Relaxed structures from a DFT study of the D022 Al3Ti(112) / 2.4 O atoms per nm² / D022 Al3Ti(112) junction

They can include metastable forms and reference structures, such as a clean host or a free molecule. Learned potentials proposed many of the starting structures, and made any amorphous part.

The stack (Al90O2Ti30), relaxed in r2SCAN under constraints:
122
Lattice="7.4091 0 0 -2.9722 11.0895 0 0 0 34" pbc="T T F"
Ti 3.45 0.272 6.5
Al 0.732 1.196 6.5
Al 5.424 2.12 6.5
Al 2.707 3.045 6.5
Ti -0.011 3.969 6.5
Al 4.681 4.893 6.5
Al 1.964 5.817 6.5
Al -0.754 6.741 6.5
Ti 3.938 7.665 6.5
Al 1.221 8.589 6.5
Al -1.497 9.513 6.5
Al 3.195 10.438 6.5
Al 5.18 0.403 8.786
Al 2.463 1.327 8.786
Al -0.255 2.251 8.786
Ti 4.437 3.175 8.786
Al 1.72 4.099 8.786
Al -0.998 5.023 8.786
Al 3.694 5.947 8.786
Ti 0.976 6.871 8.786
Al -1.741 7.796 8.786
Al 2.951 8.72 8.786
Al 0.233 9.644 8.786
Ti -2.484 10.568 8.786
Al 6.916 0.532 11.075
Al 4.193 1.46 11.07
Ti 1.48 2.385 11.091
Al 6.174 3.313 11.08
Al 3.46 4.229 11.081
Al 0.735 5.154 11.078
Ti 5.432 6.08 11.096
Al 2.718 7.005 11.075
Al -0.003 7.925 11.074
Al 4.681 8.85 11.075
Ti 1.971 9.772 11.082
Al -0.747 10.704 11.069
Al 0.982 10.834 13.344
Al 1.238 0.668 13.354
Ti 5.925 1.596 13.352
Al 3.206 2.523 13.36
Al 0.494 3.449 13.375
Al 5.189 4.371 13.373
Ti 2.474 5.297 13.364
Al -0.24 6.214 13.375
Al 4.447 7.142 13.377
Al 1.739 8.058 13.355
Ti -0.99 8.982 13.353
Al 3.7 9.912 13.357
Ti 2.979 0.811 15.61
Al 0.245 1.735 15.622
Al 4.906 2.675 15.63
Al 0.749 9.104 15.603
Al -1.952 10.04 15.637
Al 2.698 10.98 15.626
Al 2.222 3.584 15.666
Ti -0.48 4.499 15.687
Al 4.2 5.437 15.672
Al 1.489 6.358 15.665
Al -1.228 7.27 15.658
Ti 3.467 8.214 15.674
Al 6.518 2.929 17.848
Al 4.656 0.943 17.922
Al -0.133 10.095 17.867
Ti 4.348 11.056 17.894
Al 1.996 1.834 17.996
Ti 3.935 3.712 17.994
Al 1.254 4.71 17.962
Al -1.479 5.605 17.984
Al 3.228 6.496 17.977
Ti 0.496 7.439 17.97
Al -2.22 8.299 17.954
Al 2.482 9.207 17.986
O 1.718 0.131 18.742
O 0.149 1.85 18.93
Al 3.832 2.061 20.298
Al 5.692 3.976 20.322
Al 3.038 4.843 20.29
Al 0.295 5.742 20.277
Ti 4.988 6.68 20.303
Al 2.284 7.569 20.289
Al -0.388 8.476 20.309
Al 4.239 9.386 20.327
Ti 1.638 10.358 20.301
Al 6.539 1.09 20.371
Ti 1.062 3.067 20.367
Al 1.998 0.166 20.522
Al 0.821 1.278 22.605
Ti 5.539 2.206 22.577
Al 2.824 3.112 22.608
Al 0.069 4.056 22.625
Al 4.761 4.973 22.607
Ti 2.045 5.871 22.57
Al -0.661 6.811 22.596
Al 4.03 7.721 22.607
Al 1.325 8.63 22.599
Ti -1.393 9.576 22.571
Al 3.312 10.484 22.629
Al 3.633 0.306 22.654
Al 5.284 0.473 24.893
Ti 2.566 1.397 24.893
Al -0.151 2.321 24.893
Al 4.541 3.245 24.893
Al 1.823 4.169 24.893
Ti -0.894 5.093 24.893
Al 3.798 6.018 24.893
Al 1.08 6.942 24.893
Al -1.637 7.866 24.893
Ti 3.055 8.79 24.893
Al 0.337 9.714 24.893
Al -2.38 10.638 24.893
Ti 7.014 0.603 27.179
Al 4.297 1.527 27.179
Al 1.579 2.451 27.179
Al 6.271 3.376 27.179
Ti 3.553 4.3 27.179
Al 0.836 5.224 27.179
Al 5.528 6.148 27.179
Al 2.81 7.072 27.179
Ti 0.093 7.996 27.179
Al 4.785 8.92 27.179
Al 2.067 9.844 27.179
Al -0.65 10.769 27.179

The stack (Al90O2Ti30), relaxed in r2SCAN under constraints:
122
Lattice="7.4091 0 0 -2.9722 11.0895 0 0 0 34" pbc="T T F"
Ti 3.45 0.272 6.5
Al 0.732 1.196 6.5
Al 5.424 2.12 6.5
Al 2.707 3.045 6.5
Ti -0.011 3.969 6.5
Al 4.681 4.893 6.5
Al 1.964 5.817 6.5
Al -0.754 6.741 6.5
Ti 3.938 7.665 6.5
Al 1.221 8.589 6.5
Al -1.497 9.513 6.5
Al 3.195 10.438 6.5
Al 5.18 0.403 8.786
Al 2.463 1.327 8.786
Al -0.255 2.251 8.786
Ti 4.437 3.175 8.786
Al 1.72 4.099 8.786
Al -0.998 5.023 8.786
Al 3.694 5.947 8.786
Ti 0.976 6.871 8.786
Al -1.741 7.796 8.786
Al 2.951 8.72 8.786
Al 0.233 9.644 8.786
Ti -2.484 10.568 8.786
Al 6.909 0.523 11.088
Al 4.187 1.453 11.082
Ti 1.478 2.366 11.074
Al 6.168 3.298 11.05
Al 3.442 4.228 11.071
Al 0.725 5.146 11.071
Ti 5.424 6.079 11.072
Al 2.701 7.006 11.079
Al -0.009 7.927 11.081
Al 4.676 8.851 11.076
Ti 1.961 9.775 11.102
Al -0.749 10.699 11.081
Al 0.487 3.399 13.313
Al 5.159 4.364 13.273
Al 4.419 7.157 13.332
Al 1.227 0.651 13.375
Ti 5.912 1.596 13.393
Al 3.199 2.503 13.376
Ti 2.434 5.264 13.385
Al -0.275 6.223 13.352
Al 1.708 8.057 13.384
Ti -0.999 8.983 13.374
Al 3.692 9.896 13.383
Al 0.971 10.828 13.392
Ti -0.516 4.466 15.528
Al 4.061 5.522 15.519
Al 2.132 3.508 15.616
Ti 2.936 0.765 15.695
Al 0.216 1.634 15.656
Al 4.9 2.529 15.701
Al 1.441 6.335 15.71
Al -1.252 7.274 15.668
Ti 3.445 8.152 15.694
Al 0.717 9.093 15.689
Al -2.002 10.004 15.686
Al 2.687 10.897 15.692
O 5.013 4.269 16.498
O -0.29 4.114 17.508
Al 4.645 0.875 17.992
Al 1.957 1.75 18.037
Al -1.457 5.479 18.015
Al 3.177 6.516 18.002
Ti 0.479 7.422 18.012
Al 5.177 8.293 17.994
Al 2.453 9.218 17.998
Al -0.282 10.123 18
Ti 4.414 11.056 17.999
Ti 3.807 3.632 18.058
Al 1.34 4.658 18.078
Al 6.65 2.534 18.239
Al 1.714 0.053 20.32
Al 3.69 1.896 20.339
Al 0.225 5.625 20.339
Ti 4.914 6.528 20.277
Al 2.189 7.474 20.314
Al -0.53 8.388 20.31
Al 4.168 9.304 20.303
Ti 1.448 10.237 20.308
Al 6.437 0.927 20.399
Ti 0.994 2.826 20.373
Al 5.649 3.76 20.366
Al 2.947 4.69 20.373
Al 3.432 0.187 22.614
Al 0.719 1.106 22.627
Ti 5.403 2.039 22.616
Al 2.695 2.965 22.624
Al -0.032 3.894 22.632
Al 4.662 4.816 22.625
Ti 1.941 5.747 22.609
Al -0.773 6.669 22.611
Al 3.917 7.587 22.599
Al 1.195 8.507 22.612
Ti -1.518 9.432 22.595
Al 3.18 10.347 22.622
Al 5.158 0.318 24.906
Ti 2.44 1.242 24.906
Al -0.277 2.166 24.906
Al 4.415 3.09 24.906
Al 1.697 4.014 24.906
Ti -1.02 4.938 24.906
Al 3.672 5.863 24.906
Al 0.954 6.787 24.906
Al -1.763 7.711 24.906
Ti 2.928 8.635 24.906
Al 0.211 9.559 24.906
Al -2.506 10.483 24.906
Ti 6.888 0.448 27.193
Al 4.17 1.372 27.193
Al 1.453 2.296 27.193
Al 6.145 3.221 27.193
Ti 3.427 4.145 27.193
Al 0.71 5.069 27.193
Al 5.402 5.993 27.193
Al 2.684 6.917 27.193
Ti -0.033 7.841 27.193
Al 4.659 8.765 27.193
Al 1.941 9.689 27.193
Al -0.776 10.614 27.193

The stack (Al90O2Ti30), relaxed in r2SCAN under constraints:
122
Lattice="7.4091 0 0 -2.9722 11.0895 0 0 0 34" pbc="T T F"
Ti 3.45 0.272 6.5
Al 0.732 1.196 6.5
Al 5.424 2.12 6.5
Al 2.707 3.045 6.5
Ti -0.011 3.969 6.5
Al 4.681 4.893 6.5
Al 1.964 5.817 6.5
Al -0.754 6.741 6.5
Ti 3.938 7.665 6.5
Al 1.221 8.589 6.5
Al -1.497 9.513 6.5
Al 3.195 10.438 6.5
Al 5.18 0.403 8.786
Al 2.463 1.327 8.786
Al -0.255 2.251 8.786
Ti 4.437 3.175 8.786
Al 1.72 4.099 8.786
Al -0.998 5.023 8.786
Al 3.694 5.947 8.786
Ti 0.976 6.871 8.786
Al -1.741 7.796 8.786
Al 2.951 8.72 8.786
Al 0.233 9.644 8.786
Ti -2.484 10.568 8.786
Al 0.736 5.151 11.05
Al 6.922 0.535 11.084
Al 4.201 1.46 11.078
Ti 1.489 2.375 11.073
Al 6.176 3.313 11.068
Al 3.453 4.23 11.082
Ti 5.422 6.081 11.077
Al 2.702 7.013 11.079
Al -0.008 7.936 11.072
Al 4.681 8.854 11.08
Ti 1.974 9.783 11.097
Al -0.737 10.705 11.079
Al 0.522 3.421 13.314
Al 5.173 4.374 13.347
Al -0.257 6.23 13.276
Al 4.411 7.155 13.343
Al 1.254 0.669 13.367
Ti 5.942 1.615 13.382
Al 3.219 2.516 13.366
Ti 2.445 5.289 13.383
Al 1.722 8.073 13.393
Ti -0.973 8.994 13.382
Al 3.705 9.922 13.385
Al 0.997 10.855 13.381
Ti -0.474 4.48 15.532
Al -1.319 7.414 15.531
Al 0.281 1.706 15.644
Al 2.286 3.56 15.648
Ti 2.991 0.828 15.68
Al 4.957 2.639 15.704
Al 4.227 5.421 15.661
Al 1.602 6.354 15.695
Ti 3.488 8.208 15.703
Al 0.782 9.233 15.667
Al -1.961 10.094 15.684
Al 2.742 10.997 15.681
O -0.127 6.358 16.487
O -0.151 4.249 17.499
Ti 0.035 0.049 17.995
Al 4.684 0.919 17.983
Al 2.023 1.828 18.032
Ti 3.922 3.697 18.004
Al -1.425 5.514 18.019
Al 3.253 6.523 17.993
Al -2.212 8.389 18.01
Al 2.525 9.292 17.995
Al -0.233 10.184 17.994
Al 6.627 2.652 18.079
Ti 0.546 7.517 18.054
Al 1.451 4.618 18.242
Al 1.786 0.148 20.316
Al 6.492 1.047 20.344
Al 3.77 1.982 20.315
Al 5.747 3.834 20.338
Ti 5.009 6.626 20.275
Al 2.29 7.552 20.321
Al -0.456 8.487 20.339
Al 4.247 9.404 20.312
Ti 1.523 10.305 20.296
Ti 1.062 2.907 20.38
Al 3.088 4.737 20.394
Al 0.308 5.713 20.361
Al 3.526 0.285 22.606
Al 0.806 1.204 22.615
Ti 5.499 2.134 22.601
Al 2.794 3.055 22.625
Al 0.066 3.988 22.633
Al 4.768 4.908 22.623
Ti 2.043 5.839 22.608
Al -0.677 6.765 22.618
Al 4.015 7.684 22.598
Al 1.293 8.602 22.61
Ti -1.426 9.534 22.6
Al 3.271 10.45 22.614
Al 5.264 0.423 24.903
Ti 2.547 1.347 24.903
Al -0.17 2.271 24.903
Al 4.521 3.195 24.903
Al 1.804 4.12 24.903
Ti -0.913 5.044 24.903
Al 3.778 5.968 24.903
Al 1.061 6.892 24.903
Al -1.656 7.816 24.903
Ti 3.035 8.74 24.903
Al 0.318 9.664 24.903
Al -2.399 10.588 24.903
Ti 6.995 0.553 27.189
Al 4.277 1.478 27.189
Al 1.56 2.402 27.189
Al 6.252 3.326 27.189
Ti 3.534 4.25 27.189
Al 0.817 5.174 27.189
Al 5.509 6.098 27.189
Al 2.791 7.022 27.189
Ti 0.074 7.946 27.189
Al 4.766 8.871 27.189
Al 2.048 9.795 27.189
Al -0.669 10.719 27.189

The stack (Al90O2Ti30), relaxed in r2SCAN under constraints:
122
Lattice="7.4091 0 0 -2.9722 11.0895 0 0 0 34" pbc="T T F"
Ti 3.45 0.272 6.5
Al 0.732 1.196 6.5
Al 5.424 2.12 6.5
Al 2.707 3.045 6.5
Ti -0.011 3.969 6.5
Al 4.681 4.893 6.5
Al 1.964 5.817 6.5
Al -0.754 6.741 6.5
Ti 3.938 7.665 6.5
Al 1.221 8.589 6.5
Al -1.497 9.513 6.5
Al 3.195 10.438 6.5
Al 5.18 0.403 8.786
Al 2.463 1.327 8.786
Al -0.255 2.251 8.786
Ti 4.437 3.175 8.786
Al 1.72 4.099 8.786
Al -0.998 5.023 8.786
Al 3.694 5.947 8.786
Ti 0.976 6.871 8.786
Al -1.741 7.796 8.786
Al 2.951 8.72 8.786
Al 0.233 9.644 8.786
Ti -2.484 10.568 8.786
Al 6.909 0.543 11.083
Al 4.186 1.465 11.078
Ti 1.477 2.384 11.096
Al 6.17 3.306 11.084
Al 3.45 4.227 11.091
Al 0.731 5.149 11.081
Ti 5.428 6.065 11.08
Al 2.707 7.002 11.061
Al -0.012 7.922 11.063
Al 4.677 8.85 11.065
Ti 1.965 9.78 11.07
Al -0.757 10.713 11.074
Al 4.434 7.123 13.312
Al 1.697 8.051 13.295
Ti -1.023 8.99 13.347
Al 3.7 9.927 13.338
Al 0.939 10.882 13.333
Al 1.218 0.691 13.379
Ti 5.913 1.578 13.399
Al 3.191 2.529 13.386
Al 0.482 3.438 13.381
Al 5.175 4.353 13.379
Ti 2.452 5.303 13.402
Al -0.259 6.188 13.366
Al 0.529 9.327 15.536
Al -1.293 7.154 15.63
Ti 3.607 8.16 15.623
Ti 2.914 0.851 15.711
Al 0.247 1.755 15.71
Al 4.884 2.667 15.696
Al 2.187 3.568 15.699
Ti -0.542 4.424 15.683
Al 4.166 5.366 15.7
Al -2.049 10.14 15.691
Al 2.712 11.088 15.73
Al 1.492 6.265 15.762
O 0.371 7.679 16.23
O 2.186 9.373 16.216
Al 4.662 0.96 18.025
Al 1.943 1.896 18.032
Al 6.623 2.793 18.02
Ti 3.902 3.722 18.009
Al 1.182 4.64 18.016
Al 5.864 5.532 17.998
Al 3.167 6.483 18.016
Al 5.119 8.365 18.037
Ti -0.006 0.085 18.067
Al 2.508 9.223 18.059
Al -0.323 10.268 18.068
Ti 0.374 7.388 18.177
Al 1.678 0.176 20.342
Al 6.368 1.089 20.332
Al 3.66 2.007 20.319
Ti 0.939 2.933 20.327
Al 5.626 3.846 20.319
Al 2.918 4.778 20.318
Ti 4.895 6.632 20.312
Al 4.153 9.411 20.346
Ti 1.433 10.305 20.303
Al 0.193 5.681 20.353
Al 2.187 7.545 20.353
Al -0.567 8.499 20.384
Al 3.41 0.295 22.611
Al 0.688 1.216 22.627
Ti 5.382 2.144 22.607
Al 2.673 3.066 22.617
Al -0.053 3.988 22.617
Al 4.643 4.909 22.614
Ti 1.926 5.833 22.608
Al -0.787 6.765 22.631
Al 3.902 7.682 22.621
Al 1.182 8.606 22.632
Ti -1.542 9.542 22.628
Al 3.158 10.462 22.623
Al 5.143 0.425 24.911
Ti 2.425 1.349 24.911
Al -0.292 2.273 24.911
Al 4.4 3.197 24.911
Al 1.682 4.121 24.911
Ti -1.035 5.046 24.911
Al 3.657 5.97 24.911
Al 0.939 6.894 24.911
Al -1.778 7.818 24.911
Ti 2.913 8.742 24.911
Al 0.196 9.666 24.911
Al -2.521 10.59 24.911
Ti 6.873 0.555 27.198
Al 4.155 1.479 27.198
Al 1.438 2.404 27.198
Al 6.13 3.328 27.198
Ti 3.412 4.252 27.198
Al 0.695 5.176 27.198
Al 5.387 6.1 27.198
Al 2.669 7.024 27.198
Ti -0.048 7.948 27.198
Al 4.644 8.872 27.198
Al 1.926 9.797 27.198
Al -0.791 10.721 27.198

The stack (Al90O2Ti30), relaxed in r2SCAN under constraints:
122
Lattice="7.4091 0 0 -2.9722 11.0895 0 0 0 34" pbc="T T F"
Ti 3.45 0.272 6.5
Al 0.732 1.196 6.5
Al 5.424 2.12 6.5
Al 2.707 3.045 6.5
Ti -0.011 3.969 6.5
Al 4.681 4.893 6.5
Al 1.964 5.817 6.5
Al -0.754 6.741 6.5
Ti 3.938 7.665 6.5
Al 1.221 8.589 6.5
Al -1.497 9.513 6.5
Al 3.195 10.438 6.5
Al 5.18 0.403 8.786
Al 2.463 1.327 8.786
Al -0.255 2.251 8.786
Ti 4.437 3.175 8.786
Al 1.72 4.099 8.786
Al -0.998 5.023 8.786
Al 3.694 5.947 8.786
Ti 0.976 6.871 8.786
Al -1.741 7.796 8.786
Al 2.951 8.72 8.786
Al 0.233 9.644 8.786
Ti -2.484 10.568 8.786
Al 6.913 0.528 11.065
Al 4.187 1.454 11.068
Ti 1.476 2.379 11.085
Al 6.167 3.311 11.07
Al 3.448 4.233 11.077
Al 0.728 5.155 11.079
Ti 5.425 6.081 11.095
Al 2.709 7.007 11.086
Al -0.003 7.918 11.083
Al 4.682 8.843 11.071
Ti 1.967 9.77 11.087
Al -0.75 10.699 11.071
Ti 5.922 1.589 13.327
Al 3.195 2.512 13.347
Al 3.698 9.893 13.341
Al 1.229 0.661 13.354
Al 0.482 3.445 13.358
Al 5.179 4.377 13.352
Ti 2.458 5.293 13.371
Al -0.255 6.217 13.384
Al 4.43 7.14 13.386
Al 1.718 8.06 13.384
Ti -0.995 8.977 13.359
Al 0.975 10.827 13.354
Ti 2.938 0.776 15.644
Al 0.198 1.724 15.619
Al 4.906 2.705 15.561
Al 2.2 3.575 15.639
Ti -0.499 4.506 15.65
Al -2.007 10.026 15.613
Al 2.706 10.954 15.563
Al 4.191 5.422 15.661
Al 1.468 6.355 15.679
Al -1.242 7.274 15.693
Ti 3.443 8.197 15.713
Al 0.747 9.115 15.691
Al 4.605 1.098 17.685
Al 1.865 1.907 17.86
Al 6.647 2.811 17.903
Ti 3.923 3.651 17.949
Al -0.338 10.163 17.913
Ti 4.433 11.057 17.888
Al 1.206 4.609 17.953
Al 5.903 5.508 17.957
Al 3.201 6.392 17.983
Ti 0.478 7.378 18.003
Al 5.174 8.278 18.016
Al 2.508 9.133 18.088
O 2.494 11.014 18.796
O 3.125 0.127 19.488
Al 3.551 1.891 20.221
Al 5.608 3.648 20.25
Al 6.35 0.842 20.282
Ti 0.872 2.748 20.261
Al 2.876 4.612 20.262
Al 0.172 5.502 20.286
Ti 4.88 6.416 20.295
Al 2.175 7.323 20.298
Al -0.553 8.206 20.348
Al -1.471 11.052 20.341
Al 4.185 9.097 20.371
Ti 1.4 10.037 20.427
Ti 5.339 1.896 22.529
Al 0.686 1.005 22.623
Al 2.645 2.834 22.572
Al -0.087 3.754 22.576
Al 4.611 4.663 22.573
Ti 1.9 5.601 22.574
Al -0.807 6.517 22.598
Al 3.897 7.435 22.612
Al 1.171 8.35 22.635
Ti -1.538 9.31 22.588
Al 3.183 10.239 22.606
Al 3.39 0.057 22.663
Al 5.126 0.191 24.887
Ti 2.408 1.115 24.887
Al -0.309 2.039 24.887
Al 4.383 2.964 24.887
Al 1.665 3.888 24.887
Ti -1.052 4.812 24.887
Al 3.64 5.736 24.887
Al 0.922 6.66 24.887
Al -1.795 7.584 24.887
Ti 2.897 8.508 24.887
Al 0.179 9.432 24.887
Al -2.538 10.357 24.887
Ti 6.856 0.322 27.173
Al 4.139 1.246 27.173
Al 1.421 2.17 27.173
Al 6.113 3.094 27.173
Ti 3.396 4.018 27.173
Al 0.678 4.942 27.173
Al 5.37 5.866 27.173
Al 2.652 6.79 27.173
Ti -0.065 7.715 27.173
Al 4.627 8.639 27.173
Al 1.909 9.563 27.173
Al -0.808 10.487 27.173

The stack (Al90O2Ti30), relaxed in r2SCAN under constraints:
122
Lattice="7.4091 0 0 -2.9722 11.0895 0 0 0 34" pbc="T T F"
Ti 3.45 0.272 6.5
Al 0.732 1.196 6.5
Al 5.424 2.12 6.5
Al 2.707 3.045 6.5
Ti -0.011 3.969 6.5
Al 4.681 4.893 6.5
Al 1.964 5.817 6.5
Al -0.754 6.741 6.5
Ti 3.938 7.665 6.5
Al 1.221 8.589 6.5
Al -1.497 9.513 6.5
Al 3.195 10.438 6.5
Al 5.18 0.403 8.786
Al 2.463 1.327 8.786
Al -0.255 2.251 8.786
Ti 4.437 3.175 8.786
Al 1.72 4.099 8.786
Al -0.998 5.023 8.786
Al 3.694 5.947 8.786
Ti 0.976 6.871 8.786
Al -1.741 7.796 8.786
Al 2.951 8.72 8.786
Al 0.233 9.644 8.786
Ti -2.484 10.568 8.786
Al 6.913 0.542 11.074
Al 4.194 1.461 11.072
Ti 1.485 2.385 11.084
Al 6.175 3.313 11.076
Al 3.462 4.227 11.073
Al 0.741 5.151 11.065
Ti 5.433 6.078 11.088
Al 2.714 7.01 11.072
Al -0.008 7.931 11.071
Al 4.679 8.853 11.079
Ti 1.967 9.777 11.093
Al -0.751 10.706 11.068
Al 1.233 0.698 13.336
Ti 2.485 5.281 13.348
Al -0.247 6.193 13.336
Ti 5.921 1.6 13.366
Al 3.213 2.522 13.367
Al 0.496 3.44 13.358
Al 5.19 4.364 13.372
Al 4.446 7.133 13.356
Al 1.71 8.061 13.351
Ti -1.004 8.982 13.359
Al 3.694 9.929 13.377
Al 0.95 10.854 13.357
Al 1.411 6.297 15.542
Al -1.186 7.191 15.63
Ti 3.402 8.154 15.646
Al 0.646 9.151 15.62
Al -2.014 10.132 15.562
Al 2.625 11.038 15.631
Ti 2.959 0.824 15.677
Al 0.257 1.719 15.667
Al 4.932 2.68 15.658
Al 2.235 3.561 15.66
Ti -0.479 4.46 15.66
Al 4.199 5.415 15.676
O 4.598 9.26 16.971
O 2.658 7.843 17.533
Ti 0.61 7.431 17.931
Ti 0.105 0.081 18.01
Al 4.772 1.05 17.993
Al 2.044 1.91 17.987
Al -0.663 2.824 17.986
Ti 4.011 3.739 17.98
Al 1.312 4.65 17.964
Al -1.385 5.557 17.972
Al 2.441 9.545 17.984
Al -0.099 10.254 18.027
Al 3.402 6.353 18.182
Al -1.917 8.271 18.186
Al 1.827 0.162 20.308
Al 6.521 1.113 20.306
Al 3.787 2.029 20.303
Ti 1.075 2.946 20.295
Al 5.778 3.873 20.296
Al 0.362 5.709 20.275
Ti 5.037 6.652 20.318
Al -0.319 8.488 20.335
Al 4.289 9.413 20.33
Ti 1.592 10.373 20.335
Al 3.061 4.761 20.351
Al 2.33 7.565 20.433
Al 3.556 0.326 22.606
Al 0.842 1.234 22.6
Ti 5.535 2.164 22.585
Al 2.817 3.081 22.609
Al 0.095 4.009 22.594
Al 4.789 4.926 22.604
Ti 2.068 5.851 22.612
Al -0.632 6.781 22.597
Al 4.058 7.702 22.627
Al 1.336 8.638 22.642
Ti -1.378 9.556 22.592
Al 3.317 10.482 22.606
Al 5.3 0.45 24.896
Ti 2.583 1.374 24.896
Al -0.134 2.298 24.896
Al 4.557 3.222 24.896
Al 1.84 4.147 24.896
Ti -0.878 5.071 24.896
Al 3.814 5.995 24.896
Al 1.097 6.919 24.896
Al -1.621 7.843 24.896
Ti 3.071 8.767 24.896
Al 0.354 9.691 24.896
Al -2.364 10.615 24.896
Ti 7.03 0.58 27.182
Al 4.313 1.505 27.182
Al 1.596 2.429 27.182
Al 6.287 3.353 27.182
Ti 3.57 4.277 27.182
Al 0.853 5.201 27.182
Al 5.544 6.125 27.182
Al 2.827 7.049 27.182
Ti 0.11 7.973 27.182
Al 4.801 8.898 27.182
Al 2.084 9.822 27.182
Al -0.633 10.746 27.182

The stack (Al90O2Ti30), relaxed in r2SCAN under constraints:
122
Lattice="7.4091 0 0 -2.9722 11.0895 0 0 0 34" pbc="T T F"
Ti 3.45 0.272 6.5
Al 0.732 1.196 6.5
Al 5.424 2.12 6.5
Al 2.707 3.045 6.5
Ti -0.011 3.969 6.5
Al 4.681 4.893 6.5
Al 1.964 5.817 6.5
Al -0.754 6.741 6.5
Ti 3.938 7.665 6.5
Al 1.221 8.589 6.5
Al -1.497 9.513 6.5
Al 3.195 10.438 6.5
Al 5.18 0.403 8.786
Al 2.463 1.327 8.786
Al -0.255 2.251 8.786
Ti 4.437 3.175 8.786
Al 1.72 4.099 8.786
Al -0.998 5.023 8.786
Al 3.694 5.947 8.786
Ti 0.976 6.871 8.786
Al -1.741 7.796 8.786
Al 2.951 8.72 8.786
Al 0.233 9.644 8.786
Ti -2.484 10.568 8.786
Al 6.915 0.523 11.068
Al 4.191 1.448 11.075
Ti 1.479 2.372 11.083
Al 6.173 3.303 11.075
Al 3.453 4.22 11.081
Al 0.73 5.141 11.064
Ti 5.424 6.072 11.091
Al 2.703 6.999 11.075
Al -0.015 7.928 11.068
Al 4.673 8.847 11.079
Ti 1.964 9.773 11.096
Al -0.749 10.695 11.073
Al 1.236 0.653 13.349
Ti 5.916 1.557 13.331
Al -0.253 6.237 13.313
Al 3.213 2.494 13.361
Al 0.506 3.392 13.361
Al 5.187 4.34 13.38
Ti 2.467 5.269 13.369
Al 4.422 7.147 13.361
Al 1.722 8.088 13.355
Ti -1.003 8.988 13.366
Al 3.691 9.911 13.382
Al 0.964 10.836 13.385
Al 1.51 6.462 15.544
Al 0.267 1.618 15.635
Al 2.294 3.567 15.648
Ti -0.412 4.65 15.584
Al -1.275 7.324 15.598
Ti 2.94 0.803 15.706
Al 4.964 2.678 15.69
Al 4.2 5.429 15.684
Ti 3.444 8.193 15.683
Al 0.718 9.132 15.679
Al -1.999 10.008 15.693
Al 2.683 10.943 15.693
O -0.734 2.904 16.496
O -0.124 5.177 17.515
Ti 0.391 7.237 17.947
Al 4.59 0.78 18.03
Al 3.075 6.403 17.99
Al 5.102 8.206 17.998
Al 2.373 9.13 18.01
Al -0.337 10.039 18.021
Ti 4.362 10.931 18.034
Al 1.895 1.679 18.064
Ti 3.758 3.585 18.072
Al 5.615 5.454 18.08
Al 6.517 2.52 18.259
Al 1.3 4.431 18.272
Al 3.635 1.847 20.343
Al 5.586 3.754 20.344
Al 2.126 7.398 20.314
Al -0.578 8.311 20.304
Al 4.107 9.238 20.322
Ti 1.383 10.16 20.333
Al -1.314 11.081 20.331
Al 6.371 0.851 20.397
Ti 0.897 2.784 20.357
Al 2.911 4.634 20.422
Ti 4.837 6.509 20.365
Al 0.157 5.571 20.47
Al 3.376 0.143 22.63
Al 0.664 1.06 22.64
Ti 5.354 1.997 22.622
Al 2.643 2.915 22.643
Al 3.857 7.553 22.637
Al 1.139 8.457 22.623
Ti -1.568 9.382 22.61
Al 3.121 10.302 22.643
Al -0.078 3.842 22.66
Al 4.615 4.77 22.66
Ti 1.893 5.702 22.654
Al -0.831 6.631 22.667
Al 5.106 0.272 24.93
Ti 2.389 1.197 24.93
Al -0.329 2.121 24.93
Al 4.363 3.045 24.93
Al 1.646 3.969 24.93
Ti -1.072 4.893 24.93
Al 3.62 5.817 24.93
Al 0.903 6.741 24.93
Al -1.815 7.665 24.93
Ti 2.877 8.59 24.93
Al 0.16 9.514 24.93
Al -2.558 10.438 24.93
Ti 6.836 0.403 27.217
Al 4.119 1.327 27.217
Al 1.402 2.251 27.217
Al 6.093 3.175 27.217
Ti 3.376 4.099 27.217
Al 0.659 5.024 27.217
Al 5.35 5.948 27.217
Al 2.633 6.872 27.217
Ti -0.084 7.796 27.217
Al 4.607 8.72 27.217
Al 1.89 9.644 27.217
Al -0.827 10.568 27.217
